Relaxed structures: amorphous Si54Y25B13Al8 oxide

A learned potential made each cell by melting and quenching, and DFT then relaxed it at 0 K.

A cell of the glass, with its volume free (Al3B4O62Si19Y9), relaxed in r2SCAN+rVV10:
97
Lattice="10.8749 0 0 0 10.8749 0 0 0 10.8749" pbc="T T T"
O 10.403 1.704 0.192
Al 7.705 3.903 0.274
O 3.562 10.003 0.29
O 3.56 2.596 0.351
O 6.14 2.856 0.449
Y 5.167 0.683 0.601
Si 4.72 3.696 0.579
B 8.173 9.3 0.615
O 8.442 10.578 0.831
O 1.263 10.784 0.771
Si 10.684 5.176 0.857
Al 10.24 10.729 1.081
Y 1.472 2.194 1.309
O 4.648 6.824 1.52
O 8.009 8.274 1.526
O 10.461 8.996 1.522
O 9.975 6.405 1.607
Si 2.593 10.222 1.588
O 0.612 4.196 1.872
O 7.577 4.571 1.853
O 4.494 4.284 2.081
Si 9.496 7.869 2.088
O 3.035 0.738 2.318
O 5.763 0.041 2.544
O 2.411 8.989 2.556
O 10.344 0.698 2.654
Si 4.755 5.753 2.749
B 7.221 4.829 3.124
O 6.224 5.746 3.421
O 1.168 2.303 3.614
O 7.527 1.571 3.749
O 9.392 7.767 3.719
O 3.564 6.07 3.785
Si 6.194 0.683 3.92
Si 10.709 1.443 3.99
O 0.943 6.627 4.03
Y 1.708 4.533 4.066
O 7.821 4.199 4.199
Y 2.705 7.992 4.316
O 3.416 3.235 4.359
Y 2.802 1.1 4.559
O 5.042 1.663 4.578
O 9.73 2.504 4.677
Si 8.131 2.717 4.75
Si 10.598 7.407 4.708
B 4.653 3.046 4.873
O 3.658 9.927 5.006
O 0.369 0.415 5.181
O 0.506 8.773 5.202
O 6.334 10.467 5.213
O 5.348 3.839 5.637
Si 4.987 9.774 5.887
O 10.117 6.652 6.044
O 5.148 8.153 6.022
O 1.293 4.486 6.109
O 7.61 2.302 6.219
O 7.618 7.065 6.175
Si 0.076 10.039 6.196
O 2.465 1.503 6.608
Si 8.801 6.187 6.85
O 9.41 9.94 6.759
Si 6.233 7.353 6.978
O 8.465 4.642 7.059
O 4.798 10.467 7.344
Y 7.656 0.542 7.38
Y 6.339 3.935 7.518
O 0.979 9.801 7.501
Si 1.29 4.529 7.697
O 5.706 6.055 7.685
O 6.749 8.622 7.962
B 4.739 0.774 8.079
O 5.729 1.676 8.057
Si 2.365 1.933 8.11
O 1.751 6.024 8.206
O 2.464 3.518 8.34
O 10.791 4.106 8.418
O 9.179 6.516 8.447
O 9.149 1.464 8.589
Y 9.896 8.636 8.654
O 3.555 0.971 8.839
Al 9.203 4.638 8.893
O 1.081 1.357 8.987
O 7.588 4.059 9.415
Si 10.375 1.149 9.545
Y 1.92 10.057 9.544
O 0.91 8.082 9.602
Si 6.516 8.855 9.563
Si 1.697 6.675 9.68
O 6.015 10.341 9.844
O 10.452 10.396 9.846
O 8.081 8.828 10.11
O 3.191 7.084 10.158
O 5.724 7.606 10.172
O 4.828 5.024 10.482
O 0.975 5.689 10.717
O 9.492 4.485 10.817
Si 4.605 6.63 10.787

A cell of the glass, with its volume free (Al3B5O62Si19Y8), relaxed in r2SCAN+rVV10:
97
Lattice="10.9483 0 0 0 10.9483 0 0 0 10.9483" pbc="T T T"
O 5.385 10.475 0.046
Y 3.156 9.851 0.096
O 7.703 5.049 0.165
O 2.37 3.313 0.699
O 10.851 4.948 0.809
Si 9.251 9.399 0.914
O 7.673 9.641 0.969
O 9.851 10.931 1.053
O 5.626 6.229 1.194
O 2.898 5.905 1.404
Si 6.272 10.323 1.38
Si 7.091 5.605 1.537
Y 0.329 3.056 1.62
Si 2.941 4.375 1.78
Y 0.946 6.835 1.786
O 1.707 8.907 1.773
O 9.814 8.331 2.02
O 6.501 0.826 2.143
O 7.897 6.933 2.116
O 3.576 10.545 2.137
O 4.178 3.631 2.527
B 9.168 7.173 2.515
O 5.811 9.227 2.527
O 7.221 4.457 2.654
O 1.719 4.413 3.033
Si 2.594 9.584 2.955
O 9.934 6.314 3.233
O 10.26 3.065 3.595
Si 6.452 1.16 3.713
O 3.298 8.318 3.747
B 6.029 9.376 3.83
Si 3.924 2.875 3.942
O 2.673 1.825 3.956
O 1.765 10.359 4.144
Y 8.566 4.768 4.191
O 5.248 2.053 4.283
O 7.781 1.82 4.374
O 6.328 10.618 4.419
Si 1.991 4.722 4.658
O 1.963 6.332 4.834
O 6.094 8.402 4.769
Si 2.014 0.749 5.006
O 3.432 4.045 4.966
Si 10.777 2.776 5.103
Si 3.125 7.466 5.104
O 7.107 5.924 5.195
O 0.547 1.364 5.391
O 4.45 6.597 5.437
O 0.809 4.019 5.498
Si 6.008 6.972 5.56
O 8.773 8.613 5.591
Si 7.953 2.155 5.985
O 9.4 2.967 5.999
O 2.768 8.551 6.249
O 2.938 0.583 6.329
O 6.881 3.326 6.314
Y 7.211 9.756 6.446
Al 9.791 7.928 6.722
O 7.811 0.9 6.925
O 10.313 6.258 6.93
O 6.271 7.513 7.12
O 5.267 10.498 7.318
Si 3.757 0.043 7.645
O 4.482 3.841 7.553
B 2.781 8.469 7.64
Si 6.041 3.746 7.665
O 10.424 9.029 7.879
B 9.605 6.01 8.05
O 6.859 5.095 8.19
O 8.555 6.968 8.234
O 2.688 7.303 8.228
O 2.947 9.696 8.326
Si 6.934 6.705 8.385
O 7.879 9.752 8.597
O 1.373 2.1 8.787
O 3.995 1.09 8.876
O 6.51 2.726 8.853
O 9.852 5.091 9.031
Si 9.464 9.659 8.994
Y 6.333 0.521 9.143
Y 3.216 3.401 9.25
O 1.751 4.944 9.296
O 9.976 0.232 9.355
B 1.366 1.168 9.63
O 6.254 7.183 9.746
Al 2.63 6.504 9.774
Y 8.305 3.559 9.895
O 4.202 5.432 9.972
Al 0.305 5.424 10.121
O 9.62 8.824 10.403
O 7.897 1.312 10.533
O 1.042 6.995 10.548
O 1.531 0.36 10.592
Si 9.457 0.947 10.725
Si 5.015 6.641 10.703
O 3.835 7.772 10.669
O 10.105 2.419 10.865

A cell of the glass, with its volume free (Al2B5O62Si19Y9), relaxed in r2SCAN+rVV10:
97
Lattice="10.6749 0 0 0 10.6749 0 0 0 10.6749" pbc="T T T"
O 6.35 10.582 0.14
O 8.864 0.219 0.261
O 1.044 0.4 0.458
O 2.82 5.037 0.456
Si 0.361 6.531 0.468
Y 6.873 6.753 0.479
O 9.461 7.155 0.696
Y 2.468 9.341 0.718
Si 10.263 0.183 1.092
Si 4.168 1.651 1.406
Y 7.558 1.654 1.438
O 4.808 7.689 1.409
O 2.885 2.57 1.538
O 0.51 3.506 1.846
O 7.583 8.548 1.805
O 10.237 9.409 1.837
O 4.141 0.119 1.935
Si 9.141 8.213 1.905
O 7.474 5.545 2.015
O 0.81 6.201 1.985
O 5.411 2.542 2.096
O 9.821 1.331 2.178
O 4.842 5.179 2.309
O 8.574 3.439 2.398
Y 2.319 4.571 2.659
Si 10.056 2.869 2.78
Si 4.57 6.779 2.777
O 2.167 9.178 2.948
Y 5.772 9.412 2.852
B 7.881 4.633 3.02
Si 5.367 3.861 3.105
O 7.031 0.615 3.346
O 3.079 6.569 3.313
O 9.52 7.655 3.403
O 6.757 4.039 3.804
Y 1.158 7.333 3.815
O 5.433 7.558 3.859
O 8.808 5.161 4.017
O 4.092 3.687 4.151
O 1.446 0.771 4.299
O 10.328 2.758 4.336
Si 2.134 10.013 4.346
O 1.198 5.064 4.492
Si 8.964 6.619 4.554
Si 7.608 0.431 4.844
O 9.193 0.277 4.999
O 3.67 10.114 4.962
Al 10.656 1.259 5.119
O 6.964 9.566 5.086
O 7.697 7.312 5.228
O 4.237 1.665 5.295
B 3.823 2.938 5.291
O 1.251 9.051 5.371
O 10.286 6.69 5.568
B 7.619 8.567 5.739
B 3.968 0.451 5.859
O 6.929 1.455 5.91
Si 0.497 5.277 5.916
O 3.1 3.508 6.291
O 0.321 0.972 6.848
O 10.311 4.284 6.769
O 1.76 5.802 6.87
O 4.394 5.753 6.937
O 8.291 8.816 6.928
O 4.003 0.261 7.204
Si 3.053 4.871 7.154
Y 0.198 9.193 7.322
Si 7.137 1.785 7.494
O 8.709 2.26 7.65
O 4.329 8.347 7.555
O 6.581 7.007 7.695
Si 4.993 6.924 7.881
O 6.296 3.108 8.003
Si 10.035 1.395 8.106
Si 7.998 7.688 8.139
O 9.334 6.827 8.222
Si 3.615 9.668 8.162
O 6.883 0.471 8.369
O 2.044 9.484 8.371
O 9.561 10.57 8.589
O 3.012 4.393 8.723
Y 9.443 4.591 8.687
O 0.021 2.456 9.136
O 4.584 6.487 9.435
Si 6.562 3.761 9.511
O 7.387 5.174 9.472
O 7.666 8.518 9.496
Al 7.849 10.303 9.588
O 4.282 9.912 9.671
Si 3.883 5.077 9.962
O 0.212 5.18 10.216
B 5.141 0.202 10.266
O 7.496 2.741 10.295
O 5.157 4.125 10.251
O 4.544 1.439 10.48
Y 1.441 3.187 10.573
O 1.287 7.743 10.602

A cell of the glass, with its volume free (Al3B4O62Si19Y9), relaxed in r2SCAN+rVV10:
97
Lattice="11.0221 0 0 0 11.0221 0 0 0 11.0221" pbc="T T T"
O 6.175 9.41 0.063
O 4.388 6.723 0.216
B 6.348 1.633 0.383
O 5.487 2.723 0.533
O 3.04 3.244 0.559
O 8.998 4.575 0.576
Y 8.825 6.563 0.75
Si 0.667 8.524 0.825
O 6.646 6.787 0.897
O 8.511 10.171 1.105
B 5.366 6.864 1.256
Si 6.861 10.184 1.252
O 6.412 0.735 1.382
O 1.454 1.007 1.381
Si 4.204 2.893 1.581
O 10.696 7.598 1.704
O 1.604 9.344 1.955
O 4.61 4.254 2.4
Si 1.227 10.898 2.4
O 2.244 6.629 2.547
O 4.08 1.657 2.602
O 4.965 7.022 2.556
O 6.428 9.583 2.717
O 10.734 10.553 2.95
Si 3.576 6.897 3.361
O 2.148 0.22 3.732
B 4.79 4.536 3.698
Y 0.899 7.817 3.72
O 9.81 1.88 3.77
Si 3.148 1.581 3.936
Si 9.776 0.281 4.018
O 2.384 2.993 4.011
O 8.261 10.839 4.02
Si 7.18 9.645 4.135
O 3.853 5.445 4.303
O 3.244 8.135 4.341
O 8.04 8.272 4.269
O 10.206 4.34 4.43
O 5.726 3.949 4.459
O 7.661 5.702 4.527
O 10.072 6.697 4.556
B 10.8 5.506 4.656
O 1.111 5.66 4.827
Si 9.645 2.946 4.966
Al 2.397 4.426 4.984
Si 8.495 6.979 5.096
O 3.932 1.095 5.249
O 8.085 3.162 5.312
Si 7.044 4.402 5.282
O 6.186 9.891 5.405
O 10.482 11.011 5.44
Y 2.993 10.001 5.536
O 1.067 8.608 5.885
O 10.553 2.486 6.243
O 1.658 0.774 6.624
Si 0.092 0.969 6.576
O 2.544 3.946 6.604
O 8.521 7.155 6.651
O 6.653 4.825 6.767
Si 6.596 10.158 7.008
O 8.225 10.429 6.952
Si 0.592 8.282 7.397
O 3.792 10.168 7.449
O 6.051 0.569 7.549
Y 3.54 1.76 7.459
O 0.179 6.732 7.797
O 10.128 8.874 7.814
O 6.308 8.872 7.884
O 10.429 0.498 7.977
Si 9.362 10.292 8.066
Si 7.389 4.664 8.218
Al 9.355 6.917 8.194
Y 1.313 4.639 8.279
O 8.921 5.196 8.343
O 7.771 3.062 8.374
O 1.628 8.982 8.399
O 5.133 2.795 8.526
Al 6.546 1.838 8.616
Si 2.989 9.807 8.801
O 2.652 3.071 9.007
O 6.333 5.351 9.257
O 2.881 5.946 9.352
O 2.689 0.195 9.508
O 0.136 3.407 9.554
O 3.778 8.572 9.614
O 8.776 10.315 9.554
O 8.618 7.405 9.745
Y 6.379 7.795 9.689
Y 4.34 4.209 9.874
Y 9.192 3.06 10.204
O 7.087 1.534 10.276
Si 3.106 7.236 10.303
Y 1.469 1.87 10.452
O 10.078 1.129 10.949
O 1.695 7.672 10.949
O 10.869 9.628 11.003
Si 9.557 10.636 10.961

A cell of the glass, with its volume free (Al3B4O62Si19Y9), relaxed in r2SCAN+rVV10:
97
Lattice="10.7309 0 0 0 10.7309 0 0 0 10.7309" pbc="T T T"
O 6.172 3.993 0.107
O 9.372 8.237 0.257
O 5.174 0.113 0.424
Si 4.775 7.641 0.475
Y 1.989 2.442 0.562
Si 9.553 4.101 0.616
O 2.315 4.584 0.563
O 0.923 6.813 0.551
Si 6.928 2.713 0.673
O 0.842 9.582 0.927
Si 0.103 8.107 1.017
O 8.376 3.156 1.226
O 3.52 7.201 1.357
O 5.691 8.369 1.613
Si 4.937 0.893 1.842
O 3.361 1.248 1.931
O 5.989 2.122 1.872
O 10.488 4.417 1.943
Y 7.772 7.915 2.205
O 0.837 2.325 2.409
Y 2.24 5.857 2.418
O 10.251 7.871 2.552
B 0.155 3.415 2.823
O 1.962 8.293 3.142
O 5.245 0 3.215
Y 4.168 8.395 3.386
O 7.629 6.266 3.475
O 4.036 6.052 3.629
Y 1.993 0.878 3.782
O 7.278 9.218 3.777
Si 0.596 7.823 3.874
O 0.056 3.694 4.133
O 0.047 0.126 4.253
Si 6.52 10.533 4.296
O 7.592 1.03 4.391
O 0.973 6.347 4.389
O 2.908 2.411 4.864
Si 7.496 5.708 4.951
O 10.573 8.625 5.047
B 10.203 9.964 5.047
O 8.284 4.251 5.144
Si 4.633 6.076 5.148
O 2.909 9.951 5.059
O 5.231 7.61 5.171
Si 9.842 3.766 5.413
O 5.978 5.105 5.358
Si 8.502 1.039 5.769
O 5.103 2.116 5.838
O 9.588 2.222 5.823
B 3.805 2.588 5.848
O 5.906 10.265 5.804
O 9.164 10.287 5.937
O 3.471 5.76 6.162
O 7.943 6.619 6.214
O 10.466 4.79 6.453
Si 2.68 9.908 6.636
Y 1.489 6.015 6.738
Y 6.599 8.314 6.882
O 7.453 1.353 6.96
O 3.351 3.26 7.019
Al 5.646 0.878 7.1
Y 7.009 3.51 7.07
O 1.083 10.098 7.162
O 3.092 8.505 7.312
O 3.34 0.445 7.439
O 0.027 7.541 7.69
O 5.204 7.184 7.953
O 0.723 2.217 8.107
O 9.071 3.617 8.243
Si 0.301 9.045 8.171
O 5.494 2.388 8.28
Y 9.074 5.95 8.311
Si 4.118 3.213 8.449
Al 2.089 1.214 8.471
O 6.952 5.119 8.549
Si 3.802 7.649 8.532
O 5.956 10.474 8.506
O 7.982 7.886 8.702
Si 10.58 3.378 8.762
O 0.657 4.873 8.844
O 9.726 9.801 8.836
O 2.627 6.56 8.858
O 4.437 4.654 9.084
O 3.116 2.376 9.399
O 1.294 8.933 9.471
Si 5.865 5.132 9.73
Si 8.621 8.956 9.69
O 4.163 8.461 9.924
Si 6.362 0.14 10.021
O 1.653 0.464 10.065
Al 1.696 5.714 10.081
O 7.115 1.566 10.269
O 10.529 3.073 10.425
B 1.301 9.935 10.407
O 9.131 5.393 10.537
O 7.503 9.785 10.504
O 5.743 6.472 10.619

A cell of the glass, with its volume free (Al3B5O62Si19Y8), relaxed in r2SCAN+rVV10:
97
Lattice="11.1449 0 0 0 11.1449 0 0 0 11.1449" pbc="T T T"
O 9.65 5.003 0.293
O 5.876 1.821 0.371
O 9.111 8.402 0.475
Si 7.463 2.136 0.606
O 0.212 9.328 0.606
Si 4.93 0.567 0.816
Y 0.591 4.916 0.776
O 2.519 6.364 0.874
Y 7.155 8.28 1.168
O 7.444 3.64 1.259
O 7.303 6.112 1.349
Si 8.501 4.987 1.373
O 5.969 10.587 1.428
O 2.661 8.955 1.492
O 1.42 0.291 1.588
O 8.088 0.994 1.576
O 0.73 2.911 1.693
O 4.709 7.203 1.725
Y 5.475 4.967 1.957
Si 3.08 7.44 1.985
Al 1.146 9.715 2.048
O 4.006 1.048 2.079
Si 7.249 11.011 2.442
Si 1.073 1.6 2.49
O 0.379 6.087 2.564
O 7.883 9.606 2.734
B 3.78 2.19 2.76
O 4.475 3.294 2.8
O 9.026 4.909 2.878
O 2.475 2.133 3.501
O 2.565 7.213 3.504
O 6.69 0.669 3.729
O 0.12 1.066 3.727
O 0.966 9.682 3.742
Si 1.362 6.111 3.795
O 2.261 4.738 3.887
Al 8.271 4.497 4.329
O 6.54 5.1 4.276
O 8.291 2.73 4.528
Si 0.24 10.803 4.596
Si 2.224 3.377 4.733
O 9.878 10.323 4.875
Si 7.178 1.601 4.951
O 0.612 6.335 5.234
B 6.221 5.863 5.374
O 0.819 3.222 5.497
O 9.53 4.781 5.582
O 5.99 2.328 5.654
O 3.297 3.241 5.912
O 4.975 6.031 5.926
O 0.933 0.027 6.025
O 8.1 0.638 5.975
O 7.294 6.476 5.959
O 7.886 9.026 6.051
Si 8.828 10.331 6.083
Y 9.907 2.599 6.173
Si 10.564 5.878 6.209
O 9.674 7.141 6.678
Si 8.131 7.579 6.763
Y 4.624 1.866 7.164
Si 4.481 6.67 7.344
O 5.178 10.945 7.314
O 2.878 6.685 7.435
Si 1.121 0.671 7.506
O 0.087 5.125 7.544
O 0.622 8.61 7.474
O 9.655 10.323 7.482
O 0.149 1.93 7.726
Y 1.846 3.43 7.732
O 2.576 1.242 7.785
O 8.577 2.89 7.765
O 5.183 8.084 7.766
B 6.158 11.096 8.189
O 7.689 7.662 8.311
Si 10.814 9.57 8.321
Al 1.745 7.656 8.368
O 6.532 1.287 8.501
O 4.947 5.776 8.659
O 0.768 10.777 8.744
O 3.917 3.39 8.754
Si 6.389 8.499 8.824
O 6.795 10.068 8.841
Si 7.563 2.51 8.904
B 0.484 5.392 8.913
O 6.521 3.745 9.17
Si 5.044 4.305 9.44
O 0.698 6.632 9.355
O 0.945 4.311 9.593
O 2.716 8.464 9.594
O 10.261 9.027 9.692
O 8.244 2.139 10.34
O 5.978 8.092 10.337
Y 4.08 6.983 10.53
Y 2.147 10.276 10.566
O 4.023 0.024 10.783
O 4.796 4.822 10.96
B 10.209 8.892 11.078
